Relaxed point defects in SmRh2Si2 (I4/mmm)

Each is one defect in a periodic cell, named by the atoms that it adds and removes. Nearby atoms may have rearranged, and its site needn't be the most stable one. Unless it was free, the lattice is the bulk crystal's, which may come from another functional.

One interstitial H atom (HRh4Si4Sm2), relaxed in r2SCAN with the lattice free:
11
Lattice="4.086 4.0934 -0.0012 4.09 -4.0975 0.0012 6.135 -6.1447 -5.0318" pbc="T T T"
H 8.173 -2.348 -4.201
Si 8.183 -8.122 -3.766
Si 8.18 -4.144 -3.771
Rh 6.138 -4.086 -2.516
Rh 10.222 -4.081 -2.509
Rh 4.09 -2.038 -2.481
Rh 8.18 -2.03 -2.511
Si 6.132 -2.032 -1.254
Si 2.049 -2.03 -1.236
Sm 4.121 -4.08 -0.023
Sm 4.058 0.044 -0.021
